Relaxed surfaces of MgTi3N4 (Cmmm)

Miller indices refer to the conventional cell with roughly a = 6.0 Å, b = 8.5 Å, c = 3.0 Å. A slab's termination, or an adsorbate's site, needn't be the most stable one. Unless it was free, the lattice is the bulk crystal's, which may come from another functional.

A (201) slab (4 Mg, 16 N and 12 Ti atoms), relaxed in RPBE:
32
Lattice="6.066 0 0 0.0045 6.066 0 0 0 21.2132" pbc="T T F"
Mg 1.482 1.481 7.313
N 6.009 6.004 7.307
N 3.064 3.061 7.374
N 6.031 3.061 7.386
N 3.065 6.029 7.386
Ti 4.52 1.529 7.539
Ti 1.532 4.519 7.539
Ti 4.583 4.579 7.526
N 4.546 1.518 9.506
Ti 3.021 3.019 9.53
N 1.521 4.545 9.506
N 4.531 4.528 9.47
Mg 6.067 6.062 9.544
Ti 2.981 0.056 9.589
N 1.527 1.526 9.552
Ti 0.058 2.98 9.589
Ti 4.502 1.576 11.624
Ti 1.579 4.501 11.624
N 0.029 0.029 11.743
N 3.039 0.012 11.707
Ti 1.538 1.537 11.683
N 0.014 3.039 11.707
N 3.033 3.031 11.661
Mg 4.563 4.56 11.669
Ti 3.028 0.037 13.674
Ti 0.04 3.028 13.674
Ti 6.048 6.043 13.688
N 1.496 1.495 13.839
N 4.595 1.496 13.828
N 1.499 4.594 13.828
Mg 3.078 3.076 13.901
N 4.622 4.618 13.906

A (201) slab with N added as an adsorbate (4 Mg, 17 N and 12 Ti atoms), relaxed in RPBE with the first 16 atoms held:
33
Lattice="6.066 0 0 0.0045 6.066 0 0 0 21.2132" pbc="T T F"
Mg 1.482 1.481 6.063
N 3.064 3.061 6.124
N 6.031 3.061 6.136
N 3.065 6.029 6.136
N 6.009 6.004 6.057
Ti 4.52 1.529 6.289
Ti 1.532 4.519 6.289
Ti 4.583 4.579 6.276
N 4.531 4.528 8.22
Ti 2.981 0.056 8.339
N 1.527 1.526 8.302
N 4.546 1.518 8.256
Ti 0.058 2.98 8.339
Ti 3.021 3.019 8.28
N 1.521 4.545 8.256
Mg 6.067 6.062 8.294
Ti 4.503 1.571 10.39
N 3.018 3.025 10.401
Ti 1.551 4.504 10.379
Mg 4.592 4.558 10.418
N 0.042 0.035 10.492
Ti 1.49 1.512 10.478
N 0.017 3.033 10.473
N 3.045 6.065 10.452
Ti 3.127 6.016 12.405
N 4.497 1.457 12.498
Ti 0.021 3.089 12.546
Ti 6.052 0.062 12.567
N 1.592 1.494 12.565
Mg 3.092 3.086 12.643
N 1.491 4.577 12.594
N 4.618 4.603 12.677
N 0.801 1.572 13.718

A (201) slab with N added as an adsorbate (4 Mg, 17 N and 12 Ti atoms), relaxed in RPBE with the first 16 atoms held:
33
Lattice="6.066 0 0 0.0045 6.066 0 0 0 21.2132" pbc="T T F"
Mg 1.482 1.481 6.063
N 3.064 3.061 6.124
N 6.031 3.061 6.136
N 3.065 6.029 6.136
N 6.009 6.004 6.057
Ti 4.52 1.529 6.289
Ti 1.532 4.519 6.289
Ti 4.583 4.579 6.276
N 4.531 4.528 8.22
Ti 2.981 0.056 8.339
N 1.527 1.526 8.302
N 4.546 1.518 8.256
Ti 0.058 2.98 8.339
Ti 3.021 3.019 8.28
N 1.521 4.545 8.256
Mg 6.067 6.062 8.294
Ti 4.496 1.569 10.37
N 3.026 3.024 10.404
Ti 1.572 4.495 10.37
Mg 4.575 4.572 10.403
N 0.031 0.031 10.49
N 3.032 0.007 10.467
Ti 1.495 1.494 10.517
N 0.009 3.032 10.467
N 1.526 1.524 12.438
Ti 0.012 0.012 12.548
Ti 6.029 3.104 12.483
Ti 3.108 6.027 12.483
N 4.552 1.487 12.585
Mg 3.09 3.088 12.646
N 1.49 4.551 12.585
N 4.606 4.603 12.646
N 1.259 1.258 13.728

A (201) slab with N added as an adsorbate (4 Mg, 17 N and 12 Ti atoms), relaxed in RPBE with the first 16 atoms held:
33
Lattice="6.066 0 0 0.0045 6.066 0 0 0 21.2132" pbc="T T F"
Mg 1.482 1.481 6.063
N 3.064 3.061 6.124
N 6.031 3.061 6.136
N 3.065 6.029 6.136
N 6.009 6.004 6.057
Ti 4.52 1.529 6.289
Ti 1.532 4.519 6.289
Ti 4.583 4.579 6.276
N 4.531 4.528 8.22
Ti 2.981 0.056 8.339
N 1.527 1.526 8.302
N 4.546 1.518 8.256
Ti 0.058 2.98 8.339
Ti 3.021 3.019 8.28
N 1.521 4.545 8.256
Mg 6.067 6.062 8.294
N 3.036 0.032 10.443
Ti 1.508 1.532 10.447
Ti 4.536 1.566 10.364
N 3.016 3.029 10.395
Ti 1.518 4.53 10.406
Mg 4.563 4.561 10.417
N 0.042 0.034 10.492
N 0.012 3.03 10.478
Ti 3.141 0.066 12.399
N 1.49 1.518 12.588
N 4.619 1.513 12.617
Ti 0.042 2.989 12.551
Mg 3.103 3.046 12.635
N 1.612 4.606 12.555
N 4.499 4.678 12.565
Ti 6.053 5.998 12.593
N 0.8 4.5 13.706
